Relaxed structures: amorphous Si50Ge20Te30

A learned potential made each cell by melting and quenching, and DFT then relaxed it at 0 K.

A cell of the glass, with its volume free (20 Ge, 50 Si and 30 Te atoms), relaxed in r2SCAN+rVV10:
100
Lattice="13.912 0 0 0 13.912 0 0 0 13.912" pbc="T T T"
Ge 0.878 2.921 0.145
Te 5.603 11.822 0.263
Si 11.913 5.691 0.859
Ge 9.382 2.736 1.25
Si 2.291 13.545 1.442
Ge 0.14 4.86 1.478
Te 1.294 7.175 1.539
Te 8.932 13.014 1.55
Si 12.428 0.102 1.584
Si 5.105 9.751 1.644
Si 0.571 1.186 1.765
Si 1.337 11.43 1.909
Te 5.236 1.837 2.074
Te 10.985 10.552 2.269
Te 8.517 6.374 2.363
Si 10.452 0.95 2.46
Si 13.066 12.069 2.745
Ge 11.167 7.026 2.827
Te 5 6.143 2.945
Te 7.274 10.005 2.957
Si 8.442 3.934 3.103
Ge 3.269 10.449 3.132
Si 3.557 0.369 3.341
Si 2.658 6.813 3.609
Si 13.861 4.28 3.789
Si 0.437 2.022 3.978
Si 6.527 2.895 3.981
Si 11.83 5.24 4.478
Ge 7.506 7.896 4.519
Te 4.56 12.275 4.489
Si 10.467 1.571 4.706
Si 2.666 8.827 4.777
Si 9.976 3.886 4.864
Si 5.345 4.631 4.967
Si 1.603 5.325 5.047
Si 2.461 1.565 5.104
Te 0.167 9.04 5.16
Te 13.188 12.572 5.248
Si 12.664 1.194 5.332
Si 3.257 3.743 5.626
Te 9.872 8.744 5.608
Te 6.671 1.433 6.052
Ge 9.13 0.579 6.389
Si 0.485 6.89 6.446
Si 12.308 5.953 6.694
Ge 6.262 8.03 6.736
Te 9.238 11.931 6.692
Ge 8.931 5.054 6.83
Si 6.578 5.614 6.772
Si 3.777 8.437 6.847
Ge 2.272 13.909 7.139
Si 10.371 7.039 7.38
Si 12.572 2.007 7.574
Si 3.783 3.625 7.874
Ge 6.341 10.887 7.947
Si 2.072 7.346 8.067
Te 3.578 10.7 8.12
Si 10.344 1.499 8.246
Si 12.754 4.268 8.289
Te 13.22 11.2 8.634
Si 5.721 4.629 8.717
Ge 0.447 0.895 8.754
Te 3.965 1.315 8.756
Ge 9.25 3.552 8.755
Si 2.68 5.333 8.983
Si 9.08 12.05 9.246
Si 10.74 8.097 9.536
Te 7.015 8.654 9.55
Si 0.659 4.603 9.778
Te 6.738 12.698 9.934
Si 12.811 13.323 9.889
Te 7.091 2.96 9.995
Si 10.473 13.802 9.964
Ge 11.12 4.341 10.082
Ge 1.325 8.462 10.128
Si 9.242 9.831 10.089
Ge 12.864 9.213 10.253
Te 4.57 6.045 10.531
Si 0.981 2.454 10.551
Ge 3.329 10.09 10.796
Te 2.866 12.696 11.003
Si 10.726 6.432 11.179
Te 0.809 6.276 11.79
Si 11.208 2.827 11.966
Si 10.095 0.758 12.138
Ge 5.682 9.946 12.063
Si 13.39 2.161 12.265
Te 2.87 2.63 12.278
Te 13.66 13.469 12.326
Te 8.742 5.806 12.607
Si 12.813 9.473 12.713
Te 8.941 9.991 12.652
Ge 12.36 7.073 12.847
Ge 3.828 13.803 13.328
Te 7.905 1.164 13.487
Te 1.238 10.238 13.496
Si 11.381 13.225 13.542
Si 11.141 10.865 13.595
Si 10.459 4.225 13.673
Te 4.96 7.966 13.8

A cell of the glass, with its volume free (20 Ge, 50 Si and 30 Te atoms), relaxed in r2SCAN+rVV10:
100
Lattice="13.9582 0 0 0 13.9582 0 0 0 13.9582" pbc="T T T"
Te 10.337 2.706 0.056
Te 6.127 6.075 0.108
Ge 4.445 8.153 0.057
Te 2.91 3.414 0.294
Si 9.394 11.443 0.723
Te 13.588 0.785 0.838
Te 13.519 5.484 0.784
Te 7.32 9.839 0.919
Te 9.974 6.966 1.441
Te 8.451 13.684 1.404
Te 11.52 10.87 1.918
Si 11.838 2.21 2
Te 2.617 7.281 2.123
Si 3.396 4.743 2.327
Te 1.511 11.358 2.33
Si 5.707 5.256 2.471
Si 8.16 8.135 2.713
Te 7.35 3.358 2.824
Si 12.559 4.3 2.774
Si 0.784 13.795 2.886
Te 4.906 0.201 2.98
Si 2.649 1.125 3.672
Ge 11.039 6.011 3.655
Si 9.448 13.651 3.756
Si 11.229 1.219 4.04
Si 2.262 3.491 4.001
Si 6.62 6.834 3.982
Te 13.108 7.835 3.954
Ge 6.086 10.512 3.966
Si 10.362 11.507 4.082
Si 3.102 8.266 4.45
Si 0.042 3.97 4.615
Si 1.854 10.304 4.64
Si 13.137 13.817 4.645
Te 8.664 9.694 4.767
Si 5.336 8.474 5.022
Si 6.868 3.678 5.285
Si 5.769 13.751 5.404
Si 8.017 0.202 5.558
Ge 12.218 11.778 5.566
Ge 10.46 2.903 5.699
Ge 0.157 6.133 5.711
Ge 13.672 9.802 5.676
Si 2.647 0.212 5.782
Si 7.734 5.786 5.79
Ge 10.121 5.403 5.865
Si 2.975 4.381 6.048
Si 5.337 11.537 5.983
Si 3.028 11.839 5.963
Si 2.453 6.68 6.082
Si 8.308 2.313 6.423
Si 0.497 0.499 6.469
Si 4.936 3.354 6.524
Ge 13.787 2.708 6.757
Si 4.53 1.064 6.881
Si 5.35 8.208 7.404
Te 8.69 12.862 7.575
Si 11.611 2.299 7.679
Si 1.683 3.622 7.919
Si 6.741 6.315 7.885
Si 13.233 6.515 7.908
Si 12.136 12.331 7.927
Ge 13.533 8.882 7.994
Ge 11.055 5.617 8.187
Si 3.182 7.667 8.151
Ge 2.195 11.604 8.174
Te 5.951 10.533 8.264
Si 0.32 13.076 8.322
Si 10.793 0.169 8.415
Si 5.673 4.294 8.525
Te 9.505 9.543 8.506
Ge 7.54 2.812 8.775
Si 1.732 9.395 8.862
Si 11.84 10.3 8.951
Si 4.458 0.672 9.218
Si 0.799 5.307 9.272
Si 10.049 7.321 9.517
Ge 2.825 2.399 9.708
Ge 11.191 3.49 9.768
Si 7.915 6.535 9.93
Ge 2.928 6.136 10.038
Si 3.203 12.81 10.004
Te 6.643 0.947 10.422
Te 1.091 0.262 10.548
Ge 4.37 4.184 10.623
Te 10.716 0.652 10.836
Te 8.37 4.239 10.912
Te 13.709 3.737 10.97
Te 6.549 8.261 11.192
Si 1.883 9.647 11.206
Si 11.89 10.106 11.265
Te 11.657 7.598 11.542
Te 3.804 11.177 11.861
Te 9.584 11.148 12.099
Te 2.235 7.381 12.317
Te 0.02 10.953 12.391
Te 4.038 0.619 12.725
Ge 5.264 3.021 12.873
Ge 11.664 4.778 12.933
Ge 8.685 8.526 12.865

A cell of the glass, with its volume free (20 Ge, 50 Si and 30 Te atoms), relaxed in r2SCAN+rVV10:
100
Lattice="13.865 0 0 0 13.865 0 0 0 13.865" pbc="T T T"
Ge 6.572 2.137 0.237
Si 11.321 10.822 0.238
Si 8.333 8.096 0.294
Si 9.036 1.885 0.445
Te 6.259 4.928 0.428
Si 10.908 3.251 0.483
Si 8.6 5.864 0.898
Te 1.388 6.072 1.064
Ge 4.162 8.588 1.061
Si 10.424 8.817 1.062
Te 3.473 2.78 1.597
Ge 0.172 8.474 1.7
Te 12.683 12.157 2.016
Si 6.489 11.412 2.143
Te 6.75 8.799 2.163
Si 8.652 12.241 2.161
Te 2.321 10.327 2.271
Si 11.491 4.233 2.509
Si 4.81 4.71 2.568
Ge 3.472 6.708 2.621
Te 8.884 0.797 2.743
Ge 13.835 4.636 2.829
Si 9.685 5.663 3.004
Te 1.218 0.23 3.102
Si 1.544 2.767 3.251
Si 10.536 7.918 3.254
Si 12.81 8.143 3.815
Te 5.109 11.777 4.106
Te 11.95 2.389 4.204
Si 9.535 11.466 4.236
Si 6.11 4.117 4.482
Si 11.837 11.767 4.494
Te 5.92 1.559 4.642
Si 13.841 6.236 4.626
Si 2.214 6.801 4.652
Ge 8.441 4.599 4.834
Ge 1.757 10.548 4.945
Te 9.167 9.115 5.043
Te 5.38 8.159 5.3
Si 13.198 9.958 5.274
Ge 2.225 2.999 5.487
Ge 1.957 13.148 5.506
Si 9.81 2.685 5.568
Ge 3.707 1.13 5.942
Si 2.955 8.638 5.925
Si 3.025 5.15 6.055
Si 5.263 5.646 6.091
Te 8.18 12.653 6.14
Si 11.784 13.106 6.5
Si 9.853 0.617 6.813
Te 9.922 6.39 6.797
Si 13.545 5.861 6.914
Si 0.117 13.823 7.037
Ge 0.655 2.283 7.218
Si 10.571 3.983 7.343
Si 12.781 9.567 7.616
Si 12.836 3.852 7.806
Ge 1.812 5.909 7.908
Si 12.05 7.328 7.885
Te 4.17 11.415 7.883
Te 7.487 9.076 8.203
Si 11.295 11.419 8.22
Ge 2.594 8.132 8.253
Te 4.487 1.528 8.392
Te 5.954 5.501 8.524
Si 9.018 10.941 8.999
Si 2.238 2.348 9.12
Si 0.802 9.47 9.132
Si 9.583 1.154 9.181
Te 9.019 3.592 9.263
Si 2.005 11.456 9.281
Si 0.421 13.113 9.253
Si 4.433 7.262 9.604
Ge 1.897 4.571 9.896
Ge 13.319 4.243 10.125
Si 5.224 11.321 10.191
Te 12.008 6.515 10.333
Si 7.416 12.189 10.343
Ge 12.241 12.327 10.288
Ge 5.951 8.985 10.38
Si 1.12 0.981 10.616
Si 7.963 0.513 10.81
Si 11.246 0.61 10.803
Te 10.042 9.283 10.833
Si 13.006 2.124 11.275
Si 3.12 11.719 11.313
Te 6.204 2.185 11.417
Ge 0.129 8.682 11.391
Te 3.418 5.91 11.526
Si 12.27 10.459 11.887
Si 7.732 8.944 12.071
Te 2.445 9.635 12.533
Ge 9.615 0.336 12.584
Ge 7.641 11.253 12.552
Te 2.336 13.799 12.569
Te 9.924 4.999 12.764
Te 13.203 2.358 13.771
Si 9.456 12.125 13.807
Te 5.52 12.175 13.816
Te 12.184 7.331 13.863

A cell of the glass, with its volume free (20 Ge, 50 Si and 30 Te atoms), relaxed in r2SCAN+rVV10:
100
Lattice="13.9235 0 0 0 13.9235 0 0 0 13.9235" pbc="T T T"
Ge 5.223 6.607 0.048
Ge 6.851 4.817 0.07
Te 0.866 11.658 0.081
Te 12.258 8.526 0.537
Ge 9.914 3.205 0.609
Te 3.359 0.185 0.691
Si 6.229 8.656 0.9
Si 8.557 9.087 0.982
Si 10.063 7.307 1.142
Te 2.991 5.969 1.344
Si 6.234 2.895 1.373
Si 7.741 13.489 1.895
Si 8.23 1.88 2.003
Si 9.82 12.356 2.067
Te 3.212 10.37 2.432
Te 11.721 3.611 2.473
Si 5.322 8.993 3.025
Si 9.052 10.32 2.978
Ge 3.312 1.083 3.173
Te 0.92 2.197 3.232
Te 11.834 13.457 3.232
Te 13.648 11.327 3.268
Ge 4.917 3.123 3.361
Te 7.341 6.008 3.446
Ge 10.618 7.164 3.513
Te 13.344 7.223 3.584
Si 3.744 5.233 3.671
Si 6.198 12.59 3.749
Ge 3.714 12.524 3.935
Si 6.937 10.387 4.03
Si 8.504 1.996 4.323
Si 5.056 7.126 4.515
Si 10.247 3.508 4.557
Si 1.791 4.15 4.581
Si 10.424 9.318 4.615
Si 9.416 5.665 4.889
Si 12.742 9.497 4.859
Si 6.474 2.87 5.145
Te 2.634 8.723 5.246
Ge 0.276 5.715 5.603
Te 9.139 13.742 5.575
Si 6.689 13.187 5.961
Ge 2.624 11.352 6.202
Si 7.059 9.718 6.289
Te 11.549 2.542 6.453
Si 5.726 1.217 6.614
Ge 2.33 3.159 6.691
Si 5.867 7.72 6.711
Ge 9.294 9.047 6.769
Si 9.323 6.635 6.99
Si 1.315 7.434 6.976
Si 13.563 9.042 7.024
Te 3.293 0.781 7.088
Si 6.54 4.133 7.113
Te 4.132 4.961 7.093
Si 12.779 4.599 7.162
Te 12.448 12.626 7.303
Si 0.557 11.105 7.601
Si 6.378 11.55 7.637
Si 7.255 6.189 7.921
Si 4.135 10.994 8.079
Ge 11.272 6.088 8.248
Si 4.395 8.63 8.323
Te 7.13 2.114 8.511
Te 0.611 3.511 8.637
Ge 12.068 8.337 8.718
Si 2.537 7.401 9.001
Si 10.044 9.695 9.042
Si 11.253 11.688 9.354
Ge 7.728 11.206 9.7
Si 1.023 10.984 9.914
Te 9.355 13.382 9.939
Te 3.284 12.113 10.239
Te 10.557 2.831 10.251
Ge 6.752 6.035 10.392
Si 10.949 5.295 10.475
Te 3.139 5.437 10.534
Te 5.737 8.716 10.538
Si 1.42 8.77 10.496
Si 13.295 7.804 10.705
Ge 12.846 11.363 11.119
Ge 9.793 8.834 11.357
Ge 9.093 6.403 11.5
Te 13.221 5.436 11.575
Te 4.574 2.444 11.724
Te 7.177 3.426 11.72
Si 4.099 7.257 11.971
Si 12.06 9.182 12.018
Ge 7.028 11.61 12.158
Si 10.86 1.994 12.649
Ge 9.437 0.064 12.656
Te 2.223 8.644 12.868
Si 8.985 10.414 12.99
Te 13.193 1.176 13.068
Si 12.721 12.597 13.135
Si 7.19 13.625 13.49
Si 10.484 12.101 13.742
Si 5.443 1.29 13.767
Si 9.161 5.475 13.836
Te 5.188 10.746 13.772

A cell of the glass, with its volume free (20 Ge, 50 Si and 30 Te atoms), relaxed in r2SCAN+rVV10:
100
Lattice="13.9814 0 0 0 13.9814 0 0 0 13.9814" pbc="T T T"
Te 0.687 2.749 0.368
Si 7.12 9.96 0.492
Si 3.123 3.364 0.615
Si 8.112 6.087 0.55
Si 11.615 7.378 0.639
Si 11.119 1.542 0.902
Si 10.356 5.456 0.884
Te 0.051 12.5 1.093
Te 2.544 9.38 1.269
Si 8.867 0.983 1.366
Te 4.778 13.153 1.428
Ge 5.074 9.49 1.67
Si 7.35 2.674 1.864
Si 10.233 11.82 2.198
Ge 8.369 10.311 2.528
Ge 5.471 1.402 2.836
Si 0.17 3.032 2.829
Si 7.785 6.448 2.816
Si 11.882 2.485 2.884
Te 5.259 6.994 2.9
Si 11.55 7.95 2.914
Ge 3.648 3.036 2.986
Si 10.623 4.447 2.964
Si 12.458 11.782 2.985
Si 4.807 11.296 3.242
Si 9.39 13.754 3.286
Si 8.325 4.245 3.397
Ge 9.254 8.261 3.479
Ge 2.419 10.792 3.658
Te 0.459 5.366 3.819
Te 13.2 9.567 3.949
Te 1.765 1.501 4.032
Si 11.985 5.981 4.121
Si 6.892 11.241 4.234
Si 10.98 1.025 4.441
Si 7.856 13.228 4.978
Te 12.787 13.328 5.017
Si 5.988 0.613 5.052
Si 5.084 7.983 5.256
Si 8.163 3.647 5.596
Te 2.778 8.807 5.553
Te 4.205 4.049 5.739
Ge 9.014 8.778 5.835
Ge 6.728 9.542 5.907
Si 9.961 2.275 6.184
Si 6.234 2.551 6.293
Te 4.304 13.094 6.282
Si 11.639 6.091 6.447
Ge 5.557 6.111 6.656
Te 10.241 10.938 6.821
Si 7.848 5.427 7.083
Te 11.989 3.598 7.158
Si 9.587 6.934 7.188
Si 8.418 13.038 7.252
Te 13.363 7.55 7.545
Si 6.24 12.37 7.899
Ge 9.055 1.25 8.191
Si 6.139 10.017 8.18
Te 0.521 12.503 8.157
Si 6.867 2.367 8.532
Ge 11.674 9.425 8.576
Te 2.692 1.992 8.658
Te 4.117 6.413 8.856
Ge 3.861 9.369 8.98
Si 7.6 4.497 9.198
Si 9.882 7.967 9.225
Ge 2.919 11.825 9.26
Ge 10.965 2.44 9.57
Si 4.955 1.619 9.728
Si 7.841 9.123 9.655
Te 13.927 4.276 10.221
Te 5.413 13.156 10.168
Ge 2.577 4.013 10.408
Si 9.589 4.421 10.43
Ge 6.037 5.724 10.551
Si 13.866 12.291 10.556
Si 12.514 10.379 10.658
Te 8.59 11.261 10.836
Si 10.629 6.58 10.987
Te 0.417 8.809 11.194
Si 6.66 7.947 11.316
Ge 13.094 6.491 11.351
Te 12.829 0.442 11.473
Te 8.576 0.92 11.548
Te 4.532 9.26 11.621
Te 2.06 11.946 11.778
Si 10.652 10.49 12.146
Te 4.339 2.043 12.268
Si 8.848 3.279 12.332
Si 5.224 4.433 12.455
Ge 10.24 8.229 12.814
Ge 6.377 11.993 13.245
Te 11.227 3.578 13.299
Si 7.905 8.066 13.311
Te 3.481 5.761 13.689
Si 8.366 13.414 13.665
Ge 7.127 4.046 13.843
Si 10.383 12.192 13.838
Si 12.173 13.666 13.807
Te 13.804 6.452 13.947

A cell of the glass, with its volume free (20 Ge, 50 Si and 30 Te atoms), relaxed in r2SCAN+rVV10:
100
Lattice="14.0136 0 0 0 14.0136 0 0 0 14.0136" pbc="T T T"
Si 3.478 6.832 0.507
Si 2.507 4.691 0.62
Te 8.931 9.303 0.678
Si 3.049 1.195 1.198
Si 13.252 2.777 1.211
Te 8.841 12.995 1.177
Si 7.101 7.62 1.28
Ge 1.265 11.361 1.486
Si 13.772 13.216 1.477
Te 4.159 3.371 1.868
Te 0.178 5.13 1.86
Si 0.804 1.243 2
Te 7.817 5.332 1.979
Te 13.663 9.319 1.955
Si 5.072 10.72 1.991
Te 10.927 2.66 2.222
Si 7.025 11.997 2.64
Si 5.656 8.619 2.81
Ge 10.316 0.157 3.01
Te 3.591 7.209 3.022
Si 3.098 11.608 3.058
Si 12.295 12.89 3.195
Ge 3.709 13.946 3.178
Te 7.1 2.037 3.287
Si 5.992 13.795 3.727
Si 12.437 10.634 3.756
Te 10.596 7.364 3.933
Ge 8.204 10.751 4.346
Si 0.903 1.34 4.372
Ge 13.133 5.336 4.412
Si 10.446 9.77 4.658
Ge 13.471 13.644 5.132
Te 6.34 9.102 5.194
Te 2.434 10.582 5.342
Si 9.668 0.224 5.354
Ge 0.018 3.244 5.448
Si 13.999 11.331 5.442
Ge 2.999 0.849 5.474
Si 7.782 1.605 5.688
Ge 7.102 5.553 5.903
Te 0.914 6.673 5.878
Si 9.43 6.472 5.987
Si 8.304 12.434 6.02
Te 3.995 3.356 6.103
Te 10.33 4.019 6.092
Si 6.401 13.771 6.058
Si 11.686 0.358 6.537
Si 1.715 4.372 6.681
Si 7.956 3.494 6.973
Si 10.661 9.925 7.037
Ge 12.369 2.579 7.099
Si 10.166 7.773 7.791
Te 12.966 10.785 7.853
Si 9.056 11.407 7.945
Te 4.27 7.015 8.01
Si 6.701 6.163 8.234
Ge 3.234 0.985 8.289
Te 5.338 13.334 8.261
Si 11.983 13.214 8.534
Te 7.064 9.954 8.633
Ge 1.155 4.314 9.035
Si 8.233 7.732 9.096
Te 8.34 2.391 9.227
Si 13.351 2.685 9.292
Te 11.786 6.376 9.296
Te 1.779 12.889 9.598
Te 1.496 8.787 9.714
Si 13.658 0.356 9.796
Te 9.824 12.976 9.794
Si 0.332 6.455 9.993
Ge 6.225 5.094 10.347
Si 4.034 5.998 10.358
Ge 4.05 1.882 10.685
Si 2.821 3.994 10.697
Si 6.319 2.778 10.768
Te 11.706 3.061 11.226
Ge 6.691 11.02 11.165
Te 11.036 9.994 11.267
Si 8.575 7.537 11.38
Si 3.324 7.983 11.412
Si 10.893 7.488 11.465
Ge 13.862 0.326 12.186
Si 5.195 9.27 12.204
Si 8.58 9.704 12.168
Si 1.968 13.243 12.192
Ge 7.237 5.873 12.395
Si 0.333 6.189 12.352
Ge 0.435 9.68 12.385
Ge 1.409 4.071 12.612
Si 3.623 0.721 12.84
Si 13.578 2.583 12.89
Te 7.294 2.176 13.014
Si 1.813 7.808 13.182
Te 5.603 13.156 13.227
Si 2.143 11.179 13.265
Te 12.051 6.455 13.426
Si 5.644 7.325 13.508
Ge 8.816 4.379 13.615
Te 12.149 13.009 13.56
Si 4.435 10.913 13.723
